Relaxed point defects in InGaGeS (I212121)

Each is one defect in a periodic cell, named by the atoms that it adds and removes. Nearby atoms may have rearranged, and its site needn't be the most stable one. Unless it was free, the lattice is the bulk crystal's, which may come from another functional.

Ga in place of one S atom (Ga13Ge12In12S11, charge +1), relaxed in r2SCAN:
48
Lattice="-2.8514 -8.7419 -5.9704 2.8514 -8.7419 5.9704 -11.4055 0 0" pbc="T T T"
Ga -7.031 -8.737 -5.953
Ga -12.857 -8.775 -5.895
Ge -8.571 -7.346 -4.691
S -11.51 -10.299 -4.581
S -5.664 -10.221 -4.581
Ge -2.81 -7.232 -4.557
In -9.867 -8.867 -3.064
In -1.642 -11.892 -3.009
In -7.105 -11.727 -2.959
In -4.209 -8.711 -2.985
In -7.3 -5.848 -3.03
In -12.812 -5.749 -3.002
S -11.295 -7.309 -1.519
S -5.767 -7.245 -1.456
Ge -8.453 -10.21 -1.369
Ge -2.847 -10.232 -1.407
Ge -8.588 -4.364 -1.353
Ge -2.897 -4.29 -1.449
S -11.394 -13.077 -1.302
S -5.7 -13.109 -1.229
Ga -1.258 -8.814 -0.215
Ga -4.431 -5.709 -0.186
Ga -7.196 -14.595 0.038
Ga -9.885 -11.613 -0.007
Ga -7.066 -8.726 -0.007
Ga -10.034 -5.846 -0.029
Ga -1.491 -2.988 0.032
Ga -7.165 -2.947 0.02
Ga -1.376 -14.537 0.059
Ga -4.256 -11.573 0.059
Ga -2.774 -7.187 0.924
Ge 0.055 -10.166 1.334
S -8.557 -7.284 1.29
S -2.884 -13.101 1.37
S -8.462 -13.022 1.388
Ge -0.294 -4.7 1.375
Ge -5.716 -4.36 1.385
Ge -5.513 -9.946 1.452
In -1.465 -11.535 2.901
In -6.952 -11.494 3.026
In 1.433 -8.757 3.011
In -7.114 -5.846 2.976
In -4.035 -8.429 3.099
In -1.673 -6.147 3.199
S -8.556 -10.25 4.734
S -2.842 -10.193 4.674
Ge -5.8 -7.295 4.659
Ge 0.13 -7.284 4.666

Ga in place of one S atom (Ga13Ge12In12S11, charge +3), loosely relaxed in r2SCAN:
48
Lattice="-2.8514 -8.7419 -5.9704 2.8514 -8.7419 5.9704 -11.4055 0 0" pbc="T T T"
Ga -7.077 -8.797 -5.909
Ge -8.565 -7.336 -4.669
S -11.491 -10.28 -4.589
S -5.686 -10.243 -4.577
Ge -2.841 -7.247 -4.638
In -12.823 -5.768 -3.061
In -1.562 -11.823 -3.014
In -9.915 -8.828 -3.04
In -4.228 -8.696 -3.023
In -7.27 -5.838 -3.036
In -7.129 -11.714 -2.928
S -11.353 -7.292 -1.455
Ge -8.5 -10.177 -1.365
Ge -2.896 -10.214 -1.422
S -5.751 -7.243 -1.446
Ge -8.584 -4.368 -1.373
Ge -2.814 -4.327 -1.435
S -11.398 -13.082 -1.339
S -5.703 -13.079 -1.22
Ga -1.232 -8.908 -0.253
Ga -4.454 -5.655 -0.217
Ga -1.413 -14.491 0.031
Ga -9.899 -11.661 -0.03
Ga -7.084 -8.717 -0.002
Ga -10.007 -5.828 -0.022
Ga -7.158 -2.975 0.004
Ga -10.002 -0.064 0.041
Ga -7.17 -14.581 0.052
Ga -4.267 -11.569 0.056
Ga -1.455 -2.967 0.052
Ga -2.801 -7.244 1.01
S -2.872 -13.08 1.342
Ge 0.097 -10.168 1.337
S -8.565 -7.276 1.307
S -8.468 -13.027 1.363
Ge -5.548 -9.972 1.428
Ge -0.204 -4.602 1.384
Ge -5.699 -4.36 1.412
In -1.419 -11.602 2.919
In -6.974 -11.519 3.02
In 1.426 -8.727 3.012
In -7.104 -5.865 2.956
In -4.142 -8.567 3.157
In -1.553 -5.995 3.217
S -8.559 -10.242 4.691
S -2.826 -10.237 4.674
Ge 0.085 -7.345 4.716
Ge -5.795 -7.247 4.69

Ga in place of one S atom (Ga13Ge12In12S11, charge -1), relaxed in r2SCAN:
48
Lattice="-2.8514 -8.7419 -5.9704 2.8514 -8.7419 5.9704 -11.4055 0 0" pbc="T T T"
Ga -7.009 -8.735 -5.957
Ga -12.906 -8.721 -5.912
Ge -8.554 -7.342 -4.689
S -11.522 -10.261 -4.626
S -5.649 -10.233 -4.581
Ge -2.835 -7.24 -4.518
In -9.856 -8.879 -3.08
In -1.664 -11.879 -3.041
In -7.121 -11.725 -2.974
In -7.291 -5.828 -3.037
In -4.202 -8.734 -2.92
In -1.444 -5.775 -2.917
S -11.242 -7.307 -1.515
Ge -8.476 -10.244 -1.363
Ge -2.752 -10.236 -1.398
S -5.809 -7.253 -1.444
Ge -8.561 -4.317 -1.369
Ge -2.991 -4.336 -1.407
S -11.419 -13.11 -1.302
S -5.689 -13.104 -1.235
Ga -1.232 -8.743 -0.119
Ga -10.007 -5.813 -0.051
Ga -7.199 -14.599 0.04
Ga -9.895 -11.678 0.006
Ga -4.229 -11.536 0.038
Ga -7.091 -8.744 -0.012
Ga -4.449 -5.793 -0.038
Ga -1.5 -3.044 0.006
Ga -7.158 -2.874 0.004
Ga -1.39 -14.571 0.068
Ga -2.797 -7.24 0.906
Ge 0.081 -10.213 1.273
S -8.546 -7.258 1.282
S -2.878 -13.097 1.359
S -8.46 -13.045 1.426
Ge -5.504 -9.928 1.437
Ge -0.25 -4.699 1.362
Ge -5.765 -4.31 1.353
In -1.377 -11.566 2.907
In -6.953 -11.469 3.015
In 1.393 -8.766 2.96
In -7.104 -5.81 2.977
In -4.038 -8.38 3.105
In -1.673 -6.179 3.156
Ge -5.795 -7.279 4.647
Ge 0.12 -7.285 4.641
S -8.573 -10.247 4.716
S -2.826 -10.16 4.662

Ga in place of one S atom (Ga13Ge12In12S11, charge -3), relaxed in r2SCAN:
48
Lattice="-2.8514 -8.7419 -5.9704 2.8514 -8.7419 5.9704 -11.4055 0 0" pbc="T T T"
Ge -8.509 -7.287 -4.698
S -5.677 -10.201 -4.631
S -11.433 -10.13 -4.644
Ge -2.891 -7.288 -4.477
In -9.847 -8.752 -3.062
In -7.169 -11.692 -3.001
In -1.476 -11.696 -2.994
In -7.205 -5.811 -3.04
In -4.239 -8.801 -2.884
In -1.505 -5.822 -2.874
Ge -8.535 -10.217 -1.391
S -11.273 -7.275 -1.447
S -5.799 -7.288 -1.392
Ge -8.542 -4.334 -1.393
S -11.385 -13.151 -1.306
S -5.702 -13.071 -1.291
Ge -2.759 -10.231 -1.31
Ge -2.942 -4.332 -1.317
Ga -7.165 -14.668 -0.084
Ga -10.043 -17.38 0.049
Ga -9.925 -11.686 0
Ga -4.317 -11.552 0.041
Ga -7.131 -8.786 -0.008
Ga -1.385 -8.641 0.025
Ga -9.96 -5.779 -0.045
Ga -1.397 -2.983 0.009
Ga -7.162 -2.893 0.024
Ga -1.4 -14.622 0.06
Ga -4.304 -5.87 0.08
S -8.576 -13.217 1.314
Ge 0.056 -10.191 1.25
S -8.544 -7.269 1.284
Ga -2.842 -7.281 1.325
Ge -5.754 -4.341 1.335
S -2.835 -13.079 1.353
Ge 0.035 -4.414 1.388
Ge -5.763 -10.172 1.457
In -1.299 -11.591 2.936
In -4.169 -8.736 2.936
In -1.514 -5.84 2.945
In -7.155 -11.68 2.967
In 1.363 -8.737 2.952
In -7.042 -5.853 2.976
Ge -5.726 -7.404 4.549
Ge 0.047 -7.182 4.544
S -8.578 -10.17 4.664
S -2.829 -10.234 4.677
Ga -1.336 -8.696 5.897

Ga in place of one S atom (Ga13Ge12In12S11, charge +2, atomic moments summing to 0.6 μB), relaxed in r2SCAN:
48
Lattice="-2.8514 -8.7419 -5.9704 2.8514 -8.7419 5.9704 -11.4055 0 0" pbc="T T T"
Ga -12.854 -8.795 -5.917
Ga -7.051 -8.767 -5.927
Ge -8.566 -7.336 -4.679
S -11.496 -10.289 -4.58
S -5.674 -10.234 -4.581
Ge -2.819 -7.241 -4.601
In -1.593 -11.854 -3.009
In -9.892 -8.834 -3.046
In -4.219 -8.704 -3.011
In -12.822 -5.759 -3.031
In -7.283 -5.84 -3.031
In -7.124 -11.72 -2.947
S -11.333 -7.294 -1.478
S -5.758 -7.247 -1.453
Ge -8.477 -10.19 -1.369
Ge -2.877 -10.223 -1.414
Ge -8.586 -4.367 -1.361
Ge -2.858 -4.306 -1.448
S -11.39 -13.079 -1.328
S -5.705 -13.092 -1.226
Ga -1.253 -8.863 -0.23
Ga -4.431 -5.697 -0.201
Ga -7.184 -14.585 0.047
Ga -1.391 -14.516 0.042
Ga -9.894 -11.633 -0.024
Ga -7.072 -8.725 -0.004
Ga -10.02 -5.833 -0.017
Ga -7.159 -2.963 0.011
Ga -1.473 -2.984 0.04
Ga -4.263 -11.575 0.059
Ga -2.807 -7.225 0.973
Ge 0.073 -10.163 1.335
S -8.559 -7.283 1.299
S -2.875 -13.093 1.356
S -8.469 -13.019 1.374
Ge -5.528 -9.959 1.445
Ge -0.246 -4.644 1.389
Ge -5.701 -4.363 1.392
In -1.436 -11.566 2.909
In -6.964 -11.51 3.024
In 1.425 -8.739 3.012
In -7.101 -5.856 2.959
In -4.08 -8.498 3.133
In -1.623 -6.08 3.201
S -8.559 -10.247 4.711
S -2.832 -10.214 4.676
Ge -5.798 -7.268 4.676
Ge 0.103 -7.31 4.69

Ga in place of one S atom (Ga13Ge12In12S11, charge -2, atomic moments summing to 0.6 μB), relaxed in r2SCAN:
48
Lattice="-2.8514 -8.7419 -5.9704 2.8514 -8.7419 5.9704 -11.4055 0 0" pbc="T T T"
Ga -12.895 -8.685 -5.924
Ge -8.529 -7.321 -4.687
S -11.477 -10.196 -4.642
S -5.662 -10.219 -4.598
Ge -2.861 -7.267 -4.504
In -9.861 -8.818 -3.071
In -1.561 -11.789 -3.024
In -7.147 -11.709 -2.992
In -7.247 -5.819 -3.036
In -4.213 -8.769 -2.9
In -1.48 -5.8 -2.898
S -11.264 -7.292 -1.481
Ge -8.506 -10.23 -1.38
Ge -2.746 -10.236 -1.354
S -5.799 -7.266 -1.418
Ge -8.554 -4.325 -1.382
Ge -2.967 -4.328 -1.365
S -11.4 -13.133 -1.3
S -5.7 -13.086 -1.259
Ga -9.982 -5.799 -0.05
Ga -7.179 -14.631 -0.008
Ga -9.912 -11.681 -0.002
Ga -4.272 -11.545 0.035
Ga -7.11 -8.762 -0.016
Ga -1.308 -8.686 -0.045
Ga -4.376 -5.827 0.012
Ga -1.448 -3.016 0.016
Ga -7.161 -2.879 0.005
Ga -1.398 -14.592 0.067
Ga -2.83 -7.266 1.122
Ge 0.07 -10.199 1.258
S -8.543 -7.266 1.284
Ge -5.761 -4.322 1.336
S -8.522 -13.126 1.373
S -2.859 -13.088 1.355
Ge -5.637 -10.054 1.444
Ge -0.1 -4.56 1.384
In -1.337 -11.577 2.916
In -7.058 -11.576 2.986
In 1.378 -8.754 2.957
In -4.108 -8.555 3.026
In -7.075 -5.825 2.97
In -1.594 -6.011 3.065
Ge -5.759 -7.327 4.602
Ge 0.083 -7.241 4.599
S -8.579 -10.212 4.693
S -2.823 -10.193 4.667
Ga -1.319 -8.722 5.945

In in place of one S atom (Ga12Ge12In13S11, charge +1), relaxed in r2SCAN:
48
Lattice="-2.8514 -8.7419 -5.9704 2.8514 -8.7419 5.9704 -11.4055 0 0" pbc="T T T"
Ga -12.892 -8.759 -5.926
Ge -8.568 -7.395 -4.718
S -11.566 -10.299 -4.605
S -5.665 -10.248 -4.582
Ge -2.842 -7.25 -4.561
In -9.834 -8.946 -3.115
In -7.333 -5.876 -3.052
In -1.664 -11.905 -2.997
In -4.203 -8.733 -2.971
In -12.776 -5.858 -2.991
In -7.102 -11.725 -2.938
S -11.169 -7.348 -1.568
Ge -2.837 -10.259 -1.415
S -5.791 -7.261 -1.441
Ge -2.826 -4.378 -1.399
Ge -8.567 -4.346 -1.377
S -11.415 -13.104 -1.298
Ge -8.477 -10.249 -1.343
S -5.731 -13.074 -1.145
Ga -1.221 -8.841 -0.253
Ga -4.712 -5.496 -0.287
Ga -9.99 -5.847 -0.058
Ga -9.902 -11.664 0.031
Ga -7.087 -8.771 0.021
Ga -7.206 -2.881 0.001
Ga -4.162 -0.021 -0.008
Ga -7.232 -14.628 0.068
Ga -1.383 -14.525 0.077
Ga -4.259 -11.527 0.098
Ga -1.447 -3.008 0.082
In -2.413 -6.747 0.711
Ge 0.044 -10.231 1.344
S -8.558 -7.295 1.287
S -8.478 -13.055 1.432
S -2.895 -13.114 1.372
Ge -0.252 -4.743 1.388
Ge -5.829 -4.281 1.447
Ge -5.508 -9.927 1.489
In -1.469 -11.615 2.951
In -6.959 -11.486 3.025
In 1.402 -8.764 2.971
In -3.996 -8.326 3.009
In -7.141 -5.883 3.006
In -1.7 -6.08 3.375
S -2.835 -10.179 4.643
Ge -5.773 -7.33 4.633
S -8.588 -10.257 4.715
Ge 0.161 -7.305 4.678

In in place of one S atom (Ga12Ge12In13S11, charge +3), relaxed in r2SCAN:
48
Lattice="-2.8514 -8.7419 -5.9704 2.8514 -8.7419 5.9704 -11.4055 0 0" pbc="T T T"
Ga -12.863 -8.794 -5.93
Ga -7.08 -8.786 -5.92
Ge -8.562 -7.339 -4.672
S -11.485 -10.26 -4.598
S -5.679 -10.226 -4.582
Ge -2.84 -7.243 -4.634
In -12.818 -5.799 -3.054
In -1.543 -11.793 -3.013
In -9.892 -8.831 -3.047
In -4.235 -8.67 -3.023
In -7.29 -5.825 -3.047
In -7.13 -11.68 -2.945
Ge -8.506 -10.193 -1.356
Ge -2.913 -10.211 -1.434
S -11.334 -7.303 -1.447
S -5.779 -7.24 -1.45
Ge -8.585 -4.36 -1.371
Ge -2.795 -4.336 -1.437
S -11.396 -13.085 -1.344
S -5.712 -13.055 -1.213
Ga -1.12 -9.04 -0.344
Ga -4.562 -5.545 -0.309
Ga -1.398 -14.499 0.021
Ga -9.888 -11.676 -0.015
Ga -7.105 -8.723 0.001
Ga -10.002 -5.816 -0.019
Ga -7.172 -2.971 0.023
Ga -7.157 -14.582 0.055
Ga -4.261 -11.571 0.071
Ga -1.46 -2.947 0.052
In -2.792 -7.251 1.005
S -2.871 -13.093 1.332
S -8.563 -7.271 1.304
S -8.468 -13.054 1.375
Ge 0.105 -10.214 1.365
Ge -5.586 -10.013 1.418
Ge -0.178 -4.555 1.372
Ge -5.718 -4.346 1.428
In -1.426 -11.628 2.921
In -7.003 -11.536 3.023
In -9.974 -8.722 2.991
In -7.109 -5.87 2.964
In -4.255 -8.688 3.231
In -1.421 -5.859 3.298
S -2.822 -10.256 4.69
S -8.569 -10.231 4.687
Ge 0.106 -7.362 4.716
Ge -5.796 -7.232 4.7

In in place of one S atom (Ga12Ge12In13S11, charge -1), loosely relaxed in r2SCAN:
48
Lattice="-2.8514 -8.7419 -5.9704 2.8514 -8.7419 5.9704 -11.4055 0 0" pbc="T T T"
Ga -6.978 -8.75 -5.96
Ga -12.932 -8.722 -5.893
Ge -8.541 -7.364 -4.719
S -11.558 -10.262 -4.619
S -5.638 -10.238 -4.565
Ge -2.835 -7.23 -4.492
In -1.706 -11.924 -3.072
In -9.829 -8.913 -3.115
In -7.326 -5.827 -3.054
In -7.106 -11.723 -2.963
In -4.209 -8.716 -2.904
In -1.437 -5.771 -2.903
S -11.179 -7.3 -1.572
S -5.849 -7.244 -1.46
Ge -2.746 -10.255 -1.426
Ge -8.47 -10.249 -1.357
Ge -8.57 -4.312 -1.369
Ge -3.009 -4.3 -1.437
S -11.431 -13.105 -1.299
S -5.695 -13.083 -1.201
Ga -1.11 -8.82 -0.238
Ga -4.544 -5.701 -0.095
Ga -7.207 -14.62 0.043
Ga -9.87 -11.712 0.007
Ga -7.091 -8.745 -0.003
Ga -10.009 -5.806 -0.05
Ga -1.516 -3.053 0.012
Ga -7.186 -2.863 0.013
Ga -1.374 -14.563 0.087
Ga -4.217 -11.502 0.068
In -2.75 -7.218 0.836
Ge 0.128 -10.227 1.257
S -8.544 -7.251 1.277
S -8.444 -13.067 1.436
S -2.884 -13.091 1.36
Ge -0.305 -4.756 1.355
Ge -5.8 -4.272 1.381
Ge -5.497 -9.903 1.468
In -1.387 -11.537 2.873
In -6.957 -11.46 3.017
In 1.41 -8.762 2.951
In -7.119 -5.811 2.984
In -4.037 -8.38 3.174
In -1.676 -6.167 3.273
S -8.581 -10.253 4.73
S -2.815 -10.177 4.677
Ge -5.831 -7.28 4.664
Ge 0.165 -7.297 4.662

In in place of one S atom (Ga12Ge12In13S11, charge -3), loosely relaxed in r2SCAN:
48
Lattice="-2.8514 -8.7419 -5.9704 2.8514 -8.7419 5.9704 -11.4055 0 0" pbc="T T T"
Ga -12.928 -8.63 -5.895
Ge -8.497 -7.292 -4.724
S -5.668 -10.204 -4.619
S -11.455 -10.109 -4.64
Ge -2.907 -7.28 -4.442
In -9.812 -8.777 -3.095
In -7.232 -5.791 -3.062
In -7.157 -11.693 -3.003
In -1.467 -11.734 -3.014
In -4.244 -8.804 -2.862
In -1.509 -5.824 -2.853
S -11.224 -7.276 -1.504
Ge -8.524 -10.225 -1.39
S -5.838 -7.277 -1.418
Ge -8.557 -4.316 -1.403
S -11.378 -13.164 -1.301
S -5.706 -13.037 -1.251
Ge -2.753 -10.269 -1.334
Ge -2.948 -4.292 -1.339
Ga -7.169 -14.681 -0.086
Ga -1.277 -8.699 -0.091
Ga -9.953 -5.787 -0.065
Ga -9.889 -11.729 -0.007
Ga -7.138 -8.774 -0.006
Ga -4.404 -5.786 -0.006
Ga -1.401 -2.977 0.02
Ga -7.203 -2.883 0.041
Ga -1.391 -14.616 0.082
Ga -4.316 -11.52 0.073
Ge 0.108 -10.206 1.219
S -8.571 -13.25 1.319
S -8.541 -7.258 1.276
In -2.84 -7.285 1.292
S -2.837 -13.067 1.357
Ge 0.036 -4.438 1.369
Ge -5.794 -4.314 1.354
Ge -5.784 -10.152 1.478
In -1.291 -11.563 2.898
In 1.369 -8.73 2.937
In -7.186 -11.672 2.963
In -4.2 -8.815 3.049
In -7.039 -5.87 2.978
In -1.474 -5.766 3.052
Ge -5.754 -7.413 4.575
Ge 0.077 -7.19 4.561
S -2.806 -10.277 4.718
S -8.596 -10.164 4.68
Ga -1.319 -8.705 5.898

In in place of one S atom (Ga12Ge12In13S11, charge +2, atomic moments summing to 0.6 μB), relaxed in r2SCAN:
48
Lattice="-2.8514 -8.7419 -5.9704 2.8514 -8.7419 5.9704 -11.4055 0 0" pbc="T T T"
Ge -8.581 -7.379 -4.7
S -11.553 -10.302 -4.597
S -5.668 -10.242 -4.578
Ge -2.831 -7.254 -4.604
In -9.872 -8.92 -3.091
In -1.633 -11.892 -2.992
In -4.195 -8.721 -2.998
In -7.327 -5.871 -3.049
In -12.789 -5.841 -3.024
In -7.11 -11.698 -2.931
S -11.241 -7.346 -1.525
S -5.779 -7.264 -1.452
Ge -2.865 -10.254 -1.416
Ge -8.579 -4.363 -1.369
Ge -2.807 -4.381 -1.394
S -11.401 -13.11 -1.323
Ge -8.489 -10.221 -1.346
S -5.737 -13.057 -1.156
Ga -4.719 -5.492 -0.317
Ga -1.202 -8.932 -0.246
Ga -9.897 -11.676 0.003
Ga -7.091 -8.758 0.019
Ga -10 -5.85 -0.039
Ga -7.202 -2.902 -0.005
Ga -10.022 -0.046 0.029
Ga -4.196 -0.037 0.023
Ga -7.219 -14.608 0.063
Ga -1.39 -14.508 0.065
Ga -4.268 -11.531 0.104
Ga -1.45 -2.991 0.09
In -2.415 -6.743 0.712
S -8.567 -7.296 1.298
S -8.476 -13.052 1.412
S -2.893 -13.109 1.364
Ge 0.078 -10.248 1.369
Ge -0.249 -4.709 1.397
Ge -5.798 -4.278 1.441
Ge -5.528 -9.93 1.489
In -1.464 -11.629 2.96
In -6.961 -11.503 3.025
In 1.416 -8.762 2.99
In -3.997 -8.366 3.006
In -7.126 -5.884 2.97
In -1.652 -6.045 3.398
S -2.845 -10.19 4.645
Ge -5.774 -7.302 4.64
S -8.58 -10.263 4.711
Ge 0.152 -7.339 4.711

In in place of one S atom (Ga12Ge12In13S11, charge -2, atomic moments summing to 0.6 μB), loosely relaxed in r2SCAN:
48
Lattice="-2.8514 -8.7419 -5.9704 2.8514 -8.7419 5.9704 -11.4055 0 0" pbc="T T T"
Ga -12.934 -8.681 -5.902
Ge -8.521 -7.336 -4.72
S -11.512 -10.188 -4.643
S -5.648 -10.23 -4.584
Ge -2.864 -7.253 -4.469
In -1.581 -11.841 -3.066
In -9.828 -8.859 -3.114
In -7.287 -5.812 -3.058
In -7.132 -11.708 -2.987
In -4.217 -8.759 -2.882
In -1.47 -5.795 -2.879
S -11.203 -7.295 -1.547
Ge -2.738 -10.271 -1.393
Ge -8.494 -10.237 -1.376
S -5.84 -7.255 -1.445
Ge -8.569 -4.314 -1.386
Ge -2.985 -4.295 -1.397
S -11.403 -13.138 -1.299
S -5.709 -13.053 -1.21
Ga -1.188 -8.76 -0.179
Ga -9.985 -5.801 -0.06
Ga -4.485 -5.736 -0.063
Ga -7.195 -14.639 0.005
Ga -9.879 -11.721 -0.01
Ga -7.114 -8.753 -0.008
Ga -1.458 -3.033 0.02
Ga -7.193 -2.869 0.015
Ga -1.379 -14.58 0.094
Ga -4.265 -11.501 0.068
In -2.807 -7.26 1.047
Ge 0.121 -10.214 1.226
S -8.542 -7.256 1.281
S -8.509 -13.139 1.394
S -2.866 -13.078 1.357
Ge -0.15 -4.628 1.381
Ge -5.802 -4.287 1.362
Ge -5.629 -10.003 1.476
In -1.337 -11.549 2.871
In 1.385 -8.754 2.945
In -7.06 -11.547 2.987
In -7.079 -5.838 2.976
In -4.1 -8.571 3.13
In -1.599 -5.992 3.2
Ge -5.79 -7.329 4.631
Ge 0.132 -7.254 4.628
S -8.593 -10.214 4.711
S -2.799 -10.224 4.697
Ga -1.288 -8.735 5.952

In in place of one Ge atom (Ga12Ge11In13S12, charge -1), loosely relaxed in r2SCAN:
48
Lattice="-2.8514 -8.7419 -5.9704 2.8514 -8.7419 5.9704 -11.4055 0 0" pbc="T T T"
S -11.324 -10.264 -4.673
In -2.847 -7.298 -4.653
S -5.751 -10.221 -4.643
Ge -8.571 -7.283 -4.622
In -7.191 -11.659 -2.974
In -1.491 -11.597 -3.026
In -9.934 -8.734 -2.993
In -7.183 -5.858 -2.986
In -4.356 -8.712 -2.916
In -12.753 -5.847 -2.943
S -11.402 -13.023 -1.424
Ge -8.546 -10.171 -1.368
Ge -2.891 -10.184 -1.383
Ge -8.542 -4.39 -1.366
Ge -2.826 -4.396 -1.391
S -5.701 -13.101 -1.338
S -11.34 -7.299 -1.248
S -5.777 -7.264 -1.236
Ga -1.446 -14.466 -0.051
Ga -9.936 -0.112 -0.051
Ga -4.28 -17.453 -0.004
Ga -7.135 -14.591 -0.022
Ga -9.976 -11.597 -0.019
Ga -4.295 -11.594 -0.001
Ga -1.425 -8.8 -0.017
Ga -9.968 -5.784 0.043
Ga -4.245 -5.801 0
Ga -7.071 -2.998 -0.016
Ga -1.463 -2.952 -0.009
Ga -7.161 -8.761 0.054
S -8.51 -13.064 1.281
S -2.915 -13.078 1.326
S -2.823 -7.292 1.288
Ge -5.7 -10.175 1.381
Ge -0.014 -10.215 1.37
S -8.577 -7.282 1.385
Ge -5.672 -4.409 1.382
Ge -0.017 -4.346 1.366
In -7.05 -11.679 2.965
In -1.378 -11.701 2.97
In 1.336 -8.753 3.01
In -4.288 -8.72 2.967
In -7.066 -5.848 2.999
In -1.382 -5.839 2.965
S -8.565 -10.278 4.556
S -2.833 -10.212 4.624
Ge -5.687 -7.319 4.602
Ge -0.011 -7.25 4.613

S in place of one Ge atom (Ga32Ge31In32S33, charge +2), relaxed in r2SCAN:
128
Lattice="-11.4055 11.6559 0 11.4055 11.6559 0 -11.4055 0 -11.9408" pbc="T T T"
Ga -9.987 5.865 -11.91
Ga -12.814 8.728 -11.932
Ga -7.141 8.707 -11.933
Ga -9.973 11.695 -11.933
Ga -4.315 11.692 -11.929
Ga -18.476 14.524 -11.925
Ga -12.813 14.535 -11.935
Ga -15.656 17.518 -11.931
Ga -9.974 17.499 -11.936
Ga -12.808 20.357 -11.923
S -11.402 1.454 -10.561
S -14.228 4.337 -10.587
S -8.569 4.319 -10.592
Ge -17.11 7.279 -10.556
Ge -11.407 7.299 -10.554
Ge -5.708 7.277 -10.58
S -19.977 10.224 -10.598
S -14.247 10.193 -10.604
S -8.554 10.194 -10.607
S -2.823 10.234 -10.608
Ge -17.082 13.087 -10.559
Ge -11.406 13.107 -10.563
Ge -5.728 13.118 -10.56
S -14.247 16.019 -10.61
S -8.553 16.022 -10.608
Ge -11.413 18.908 -10.564
In -12.822 5.877 -8.952
In -15.74 8.759 -8.953
In -12.791 11.655 -8.953
In -7.11 11.654 -8.954
In -15.718 14.565 -8.954
In -10.033 14.566 -8.953
In -7.092 17.465 -8.954
In -10.01 20.344 -8.966
In -10.025 3.001 -8.915
In -7.079 5.829 -8.935
In -4.34 8.731 -8.941
In -10.025 8.752 -8.945
In -1.406 11.567 -8.92
In -18.477 11.65 -8.946
In -4.357 14.572 -8.944
In -12.799 17.462 -8.947
S -2.822 13.11 -7.354
S 2.839 13.137 -7.355
Ge -5.669 4.381 -7.339
S -8.552 7.281 -7.298
S -2.832 7.302 -7.303
Ge -11.409 10.204 -7.338
Ge -5.722 10.203 -7.344
Ge 0.102 10.206 -7.343
S -14.241 13.118 -7.292
S -8.555 13.116 -7.291
Ge -11.396 16.029 -7.336
Ge -5.717 16.028 -7.316
Ge -0.097 16.037 -7.327
S -8.535 18.943 -7.293
S -2.866 18.952 -7.288
Ge -5.695 21.865 -7.317
Ga -7.086 2.978 -5.952
Ga -9.957 5.767 -5.993
Ga -4.249 5.807 -5.96
Ga -12.814 8.765 -5.971
Ga -7.12 8.767 -5.959
Ga -1.422 8.811 -6.002
Ga -15.658 11.638 -5.959
Ga -9.969 11.621 -5.981
Ga -4.297 11.6 -5.956
Ga 1.459 11.666 -5.952
Ga -12.818 14.6 -5.977
Ga -7.139 14.59 -5.953
Ga -9.979 17.466 -5.972
Ga -4.279 17.451 -5.958
Ga -7.119 20.436 -5.958
Ga -1.449 14.569 -5.946
S -11.401 7.246 -4.667
S 0.001 7.321 -4.671
S -5.672 1.463 -4.616
Ge -8.564 4.352 -4.593
Ge -2.835 4.36 -4.599
S -5.69 7.28 -4.634
Ge -14.262 10.173 -4.601
Ge -8.562 10.196 -4.605
Ge -2.843 10.205 -4.6
Ge 2.851 10.2 -4.588
S -11.399 13.102 -4.635
S -5.721 13.098 -4.611
S 0.003 13.112 -4.649
Ge -8.566 16.036 -4.598
Ge -2.871 16.015 -4.587
S -5.706 18.935 -4.624
In -4.212 2.935 -2.956
In -7.184 5.828 -2.994
In -1.478 5.856 -3.008
In -9.925 8.707 -3.011
In -4.227 8.735 -2.993
In 1.454 8.746 -2.978
In -12.85 11.624 -3.01
In -7.208 11.634 -2.956
In -1.477 11.654 -2.973
In 4.231 11.663 -2.981
In -9.984 14.594 -3.003
In -4.251 14.557 -2.972
In 1.46 14.563 -2.972
In -7.186 17.478 -2.974
In -1.475 17.474 -2.982
In -4.247 20.392 -2.978
Ge -2.829 7.3 -1.363
Ge 2.836 7.278 -1.365
Ge 8.562 13.042 -1.378
Ge -2.842 13.123 -1.365
Ge 2.852 13.113 -1.367
Ge -8.563 13.191 -1.374
Ge 2.844 18.933 -1.363
Ge -2.843 18.953 -1.369
S -5.688 10.203 -1.334
S 0.006 10.209 -1.321
S 5.701 10.199 -1.319
S -5.696 16.033 -1.314
S 0.008 16.03 -1.327
S 5.71 16.033 -1.33
S 0.023 21.899 -1.26
S -0.012 4.327 -1.245
Ga -1.502 2.907 -0.051
Ga -9.895 11.659 -0.053
Ga -4.275 5.874 -0.023
Ga -7.105 8.699 -0.027
Ga -4.246 11.683 -0.001
Ga 4.271 14.542 -0.001
